Relaxed structures from a DFT study of the reaction SiH2Cl* → SiHCl* + H* (decomposition of an adsorbed fragment; the group's H moves to a surface Si atom that is three or more bonds from its site, and its Si atom bonds to a surface Ge atom that is two bonds from its site) at the two atoms of one dimer (Si-SiH2Cl and Si-Cl) on otherwise clean Si(001)-2×1, with one Ge atom in the nearest like top site that isn't bonded to the site

They can include metastable forms and reference structures, such as a clean host or a free molecule. Learned potentials proposed many of the starting structures, and made any amorphous part.

A slab (Cl2GeH34Si112), relaxed in r2SCAN+rVV10 with the first 64 atoms held:
149
Lattice="15.3748 0 0 0 15.3748 0 0 0 25" pbc="T T F"
H 1.922 0.789 6
H 5.766 0.789 6
H 9.609 0.789 6
H 13.453 0.789 6
H 1.922 3.055 6
H 5.766 3.055 6
H 9.609 3.055 6
H 13.453 3.055 6
H 1.922 4.633 6
H 5.766 4.633 6
H 9.609 4.633 6
H 13.453 4.633 6
H 1.922 6.899 6
H 5.766 6.899 6
H 9.609 6.899 6
H 13.453 6.899 6
H 1.922 8.476 6
H 5.766 8.476 6
H 9.609 8.476 6
H 13.453 8.476 6
H 1.922 10.742 6
H 5.766 10.742 6
H 9.609 10.742 6
H 13.453 10.742 6
H 1.922 12.32 6
H 5.766 12.32 6
H 9.609 12.32 6
H 13.453 12.32 6
H 1.922 14.586 6
H 5.766 14.586 6
H 9.609 14.586 6
H 13.453 14.586 6
Si 1.922 1.922 6.968
Si 5.766 1.922 6.968
Si 9.609 1.922 6.968
Si 13.453 1.922 6.968
Si 1.922 5.766 6.968
Si 5.766 5.766 6.968
Si 9.609 5.766 6.968
Si 13.453 5.766 6.968
Si 1.922 9.609 6.968
Si 5.766 9.609 6.968
Si 9.609 9.609 6.968
Si 13.453 9.609 6.968
Si 1.922 13.453 6.968
Si 5.766 13.453 6.968
Si 9.609 13.453 6.968
Si 13.453 13.453 6.968
Si 0 1.922 8.327
Si 3.844 1.922 8.327
Si 7.687 1.922 8.327
Si 11.531 1.922 8.327
Si 0 5.766 8.327
Si 3.844 5.766 8.327
Si 7.687 5.766 8.327
Si 11.531 5.766 8.327
Si 0 9.609 8.327
Si 3.844 9.609 8.327
Si 7.687 9.609 8.327
Si 11.531 9.609 8.327
Si 0 13.453 8.327
Si 3.844 13.453 8.327
Si 7.687 13.453 8.327
Si 11.531 13.453 8.327
Si 3.907 0.002 9.688
Si 7.671 0.002 9.696
Si 11.568 0.007 9.705
Si 15.347 0 9.69
Si 3.859 3.837 9.678
Si 7.634 3.842 9.677
Si 11.571 3.83 9.666
Si 15.324 3.839 9.675
Si 3.899 7.696 9.672
Si 7.664 7.691 9.675
Si 11.606 7.699 9.666
Si 15.366 7.691 9.68
Si 3.867 11.528 9.695
Si 7.629 11.526 9.697
Si 11.527 11.524 9.701
Si 15.308 11.533 9.68
Si 1.947 0.002 10.941
Si 1.897 3.845 10.94
Si 9.608 3.809 10.906
Si 1.954 7.692 10.942
Si 9.647 7.712 10.9
Si 1.888 11.535 10.938
Si 9.613 0.019 10.999
Si 9.565 11.5 10.996
Si 5.737 3.831 11.123
Si 13.443 3.828 11.125
Si 5.777 7.708 11.12
Si 13.488 7.695 11.124
Si 13.418 11.538 11.136
Si 5.796 0.002 11.157
Si 13.466 0.003 11.153
Si 5.747 11.52 11.167
Si 9.7 5.763 12.122
Si 1.916 1.924 12.268
Si 9.593 1.958 12.335
Si 1.941 5.768 12.266
Si 1.91 9.616 12.267
Si 9.542 9.556 12.33
Si 9.591 13.444 12.3
Si 1.915 13.455 12.267
Si 5.741 5.771 12.476
Si 13.5 5.762 12.5
Si 13.456 9.614 12.534
Si 5.759 1.933 12.571
Si 13.438 1.924 12.565
Si 5.772 9.593 12.591
Si 5.761 13.452 12.567
Si 13.442 13.451 12.56
Si 7.86 5.783 13.489
Si 11.46 5.75 13.68
Si 3.726 1.818 13.807
Si 11.401 1.885 13.826
Si 0.101 2.037 13.804
Si 0.12 5.654 13.787
Si 3.755 5.879 13.804
Si 3.722 9.506 13.803
Si 11.423 9.56 13.78
Si 0.095 9.729 13.803
Si 0.101 13.35 13.805
Si 7.781 13.338 13.837
Si 11.414 13.549 13.828
Si 3.726 13.564 13.808
Si 7.759 2.013 13.89
Si 7.777 9.597 13.923
Si 0.984 0.007 14.538
Si 2.86 3.855 14.54
Si 0.973 7.694 14.518
Si 2.843 11.534 14.544
Si 10.484 11.542 14.569
Si 8.689 15.358 14.59
Si 10.776 7.61 14.936
Si 10.893 3.882 14.968
Ge 8.457 4.059 15.047
Si 8.374 7.509 14.985
Si 10.908 0.021 15.228
Si 3.186 7.692 15.246
Si 3.206 0.004 15.267
Si 0.633 3.852 15.263
Si 0.617 11.537 15.268
Si 8.278 11.503 15.27
H 11.439 3.962 16.353
Si 7.824 5.822 16.628
Cl 11.563 7.553 16.866
Cl 5.782 5.751 16.96
H 8.457 5.844 17.975

A slab (Cl2GeH34Si112), relaxed in r2SCAN+rVV10 with the first 64 atoms held:
149
Lattice="15.3748 0 0 0 15.3748 0 0 0 25" pbc="T T F"
H 1.922 0.789 6
H 5.766 0.789 6
H 9.609 0.789 6
H 13.453 0.789 6
H 1.922 3.055 6
H 5.766 3.055 6
H 9.609 3.055 6
H 13.453 3.055 6
H 1.922 4.633 6
H 5.766 4.633 6
H 9.609 4.633 6
H 13.453 4.633 6
H 1.922 6.899 6
H 5.766 6.899 6
H 9.609 6.899 6
H 13.453 6.899 6
H 1.922 8.476 6
H 5.766 8.476 6
H 9.609 8.476 6
H 13.453 8.476 6
H 1.922 10.742 6
H 5.766 10.742 6
H 9.609 10.742 6
H 13.453 10.742 6
H 1.922 12.32 6
H 5.766 12.32 6
H 9.609 12.32 6
H 13.453 12.32 6
H 1.922 14.586 6
H 5.766 14.586 6
H 9.609 14.586 6
H 13.453 14.586 6
Si 1.922 1.922 6.968
Si 5.766 1.922 6.968
Si 9.609 1.922 6.968
Si 13.453 1.922 6.968
Si 1.922 5.766 6.968
Si 5.766 5.766 6.968
Si 9.609 5.766 6.968
Si 13.453 5.766 6.968
Si 1.922 9.609 6.968
Si 5.766 9.609 6.968
Si 9.609 9.609 6.968
Si 13.453 9.609 6.968
Si 1.922 13.453 6.968
Si 5.766 13.453 6.968
Si 9.609 13.453 6.968
Si 13.453 13.453 6.968
Si 0 1.922 8.327
Si 3.844 1.922 8.327
Si 7.687 1.922 8.327
Si 11.531 1.922 8.327
Si 0 5.766 8.327
Si 3.844 5.766 8.327
Si 7.687 5.766 8.327
Si 11.531 5.766 8.327
Si 0 9.609 8.327
Si 3.844 9.609 8.327
Si 7.687 9.609 8.327
Si 11.531 9.609 8.327
Si 0 13.453 8.327
Si 3.844 13.453 8.327
Si 7.687 13.453 8.327
Si 11.531 13.453 8.327
Si 3.905 0.001 9.688
Si 7.671 0.002 9.696
Si 11.568 0.007 9.705
Si 15.345 0.001 9.691
Si 3.858 3.838 9.677
Si 7.635 3.843 9.677
Si 11.571 3.832 9.668
Si 15.322 3.84 9.677
Si 3.898 7.696 9.67
Si 7.666 7.691 9.676
Si 11.604 7.698 9.668
Si 15.364 7.69 9.682
Si 3.866 11.528 9.694
Si 7.63 11.527 9.696
Si 11.53 11.524 9.701
Si 15.309 11.532 9.682
Si 1.945 0 10.94
Si 1.896 3.843 10.942
Si 9.608 3.812 10.91
Si 1.955 7.691 10.941
Si 9.647 7.71 10.905
Si 1.889 11.533 10.941
Si 9.614 0.02 10.999
Si 9.568 11.503 10.993
Si 5.737 3.83 11.119
Si 13.443 3.831 11.13
Si 5.776 7.71 11.115
Si 13.487 7.694 11.128
Si 13.421 11.536 11.14
Si 5.795 0.001 11.153
Si 13.464 0.005 11.156
Si 5.746 11.523 11.163
Si 9.706 5.762 12.135
Si 1.913 1.921 12.268
Si 9.593 1.959 12.334
Si 1.943 5.767 12.267
Si 1.914 9.612 12.269
Si 9.546 9.561 12.324
Si 9.592 13.446 12.298
Si 1.915 13.454 12.268
Si 5.742 5.772 12.467
Si 13.499 5.764 12.511
Si 13.46 9.611 12.541
Si 5.755 1.93 12.564
Si 13.432 1.927 12.569
Si 5.771 9.597 12.583
Si 5.761 13.452 12.566
Si 13.442 13.452 12.562
Si 7.854 5.789 13.487
Si 11.46 5.753 13.698
Si 3.725 1.812 13.803
Si 11.395 1.893 13.833
Si 0.098 2.033 13.805
Si 0.126 5.658 13.793
Si 3.762 5.876 13.801
Si 3.728 9.501 13.804
Si 11.422 9.562 13.782
Si 0.103 9.718 13.81
Si 0.1 13.347 13.807
Si 7.781 13.343 13.834
Si 3.727 13.561 13.807
Si 11.413 13.553 13.829
Si 7.752 2.018 13.881
Si 7.775 9.607 13.907
Si 0.983 0.004 14.541
Si 2.862 3.85 14.533
Si 0.994 7.688 14.539
Si 2.845 11.53 14.542
Si 10.485 11.545 14.568
Si 8.685 15.365 14.587
Si 10.772 7.618 14.949
Si 10.878 3.886 14.985
Si 8.373 7.533 14.97
Ge 8.441 4.053 15.052
Si 10.904 0.024 15.228
Si 3.207 0.001 15.267
Si 0.639 3.849 15.259
Si 3.221 7.686 15.262
Si 0.621 11.533 15.267
Si 8.278 11.506 15.264
H 6.103 5.802 16.296
H 11.421 3.958 16.371
Si 7.585 5.843 16.472
Cl 11.553 7.575 16.875
Cl 7.967 5.886 18.496

A slab (Cl2GeH34Si112), relaxed in r2SCAN+rVV10 with the first 64 atoms held:
149
Lattice="15.3748 0 0 0 15.3748 0 0 0 25" pbc="T T F"
H 1.922 0.789 6
H 5.766 0.789 6
H 9.609 0.789 6
H 13.453 0.789 6
H 1.922 3.055 6
H 5.766 3.055 6
H 9.609 3.055 6
H 13.453 3.055 6
H 1.922 4.633 6
H 5.766 4.633 6
H 9.609 4.633 6
H 13.453 4.633 6
H 1.922 6.899 6
H 5.766 6.899 6
H 9.609 6.899 6
H 13.453 6.899 6
H 1.922 8.476 6
H 5.766 8.476 6
H 9.609 8.476 6
H 13.453 8.476 6
H 1.922 10.742 6
H 5.766 10.742 6
H 9.609 10.742 6
H 13.453 10.742 6
H 1.922 12.32 6
H 5.766 12.32 6
H 9.609 12.32 6
H 13.453 12.32 6
H 1.922 14.586 6
H 5.766 14.586 6
H 9.609 14.586 6
H 13.453 14.586 6
Si 1.922 1.922 6.968
Si 5.766 1.922 6.968
Si 9.609 1.922 6.968
Si 13.453 1.922 6.968
Si 1.922 5.766 6.968
Si 5.766 5.766 6.968
Si 9.609 5.766 6.968
Si 13.453 5.766 6.968
Si 1.922 9.609 6.968
Si 5.766 9.609 6.968
Si 9.609 9.609 6.968
Si 13.453 9.609 6.968
Si 1.922 13.453 6.968
Si 5.766 13.453 6.968
Si 9.609 13.453 6.968
Si 13.453 13.453 6.968
Si 0 1.922 8.327
Si 3.844 1.922 8.327
Si 7.687 1.922 8.327
Si 11.531 1.922 8.327
Si 0 5.766 8.327
Si 3.844 5.766 8.327
Si 7.687 5.766 8.327
Si 11.531 5.766 8.327
Si 0 9.609 8.327
Si 3.844 9.609 8.327
Si 7.687 9.609 8.327
Si 11.531 9.609 8.327
Si 0 13.453 8.327
Si 3.844 13.453 8.327
Si 7.687 13.453 8.327
Si 11.531 13.453 8.327
Si 7.672 0 9.701
Si 15.348 -0.001 9.69
Si 3.869 3.847 9.696
Si 7.627 3.849 9.696
Si 15.311 3.842 9.678
Si 11.527 3.851 9.701
Si 3.898 7.68 9.672
Si 7.663 7.682 9.677
Si 11.603 7.674 9.669
Si 15.366 7.684 9.68
Si 3.858 11.538 9.677
Si 7.632 11.533 9.676
Si 11.573 11.545 9.664
Si 15.324 11.535 9.675
Si 3.907 15.372 9.688
Si 11.565 15.368 9.709
Si 1.89 3.84 10.937
Si 1.953 7.683 10.942
Si 9.645 7.655 10.907
Si 1.897 11.529 10.941
Si 9.609 11.567 10.899
Si 1.947 15.372 10.941
Si 9.563 3.875 10.994
Si 9.613 15.367 11.012
Si 13.421 3.836 11.133
Si 5.775 7.667 11.119
Si 13.488 7.682 11.123
Si 5.735 11.544 11.12
Si 13.445 11.546 11.124
Si 5.748 3.855 11.17
Si 5.795 15.37 11.157
Si 13.466 15.369 11.153
Si 9.703 9.612 12.115
Si 1.917 1.92 12.267
Si 9.585 1.945 12.318
Si 1.911 5.759 12.265
Si 9.53 5.809 12.338
Si 1.94 9.606 12.267
Si 9.594 13.415 12.332
Si 1.916 13.451 12.268
Si 13.46 5.76 12.529
Si 5.74 9.606 12.473
Si 13.5 9.614 12.501
Si 5.762 1.919 12.566
Si 13.449 1.923 12.554
Si 5.774 5.784 12.592
Si 5.761 13.439 12.572
Si 13.439 13.447 12.566
Si 7.862 9.609 13.482
Si 11.458 9.621 13.677
Si 3.728 1.812 13.807
Si 11.431 1.835 13.833
Si 0.103 2.024 13.804
Si 0.097 5.644 13.802
Si 11.427 5.8 13.771
Si 3.722 5.87 13.801
Si 3.755 9.497 13.803
Si 0.12 9.718 13.789
Si 0.102 13.336 13.805
Si 11.399 13.482 13.823
Si 3.726 13.557 13.807
Si 7.77 2.031 13.852
Si 7.768 5.783 13.934
Si 7.76 13.337 13.896
Si 2.842 3.841 14.541
Si 0.976 7.68 14.518
Si 2.86 11.521 14.54
Si 0.985 15.366 14.538
Si 8.682 0.007 14.577
Si 10.498 3.828 14.595
Si 10.774 7.754 14.925
Si 8.374 7.88 14.98
Si 8.463 11.31 14.987
Si 10.857 11.485 14.963
Si 3.19 7.684 15.247
Si 10.901 15.352 15.212
Si 0.617 3.836 15.268
Si 0.632 11.521 15.264
Si 3.208 15.372 15.266
Ge 8.226 3.87 15.434
H 11.388 11.407 16.355
Si 7.84 9.618 16.582
Cl 11.569 7.807 16.852
Cl 5.792 9.701 16.9
H 8.459 9.604 17.935
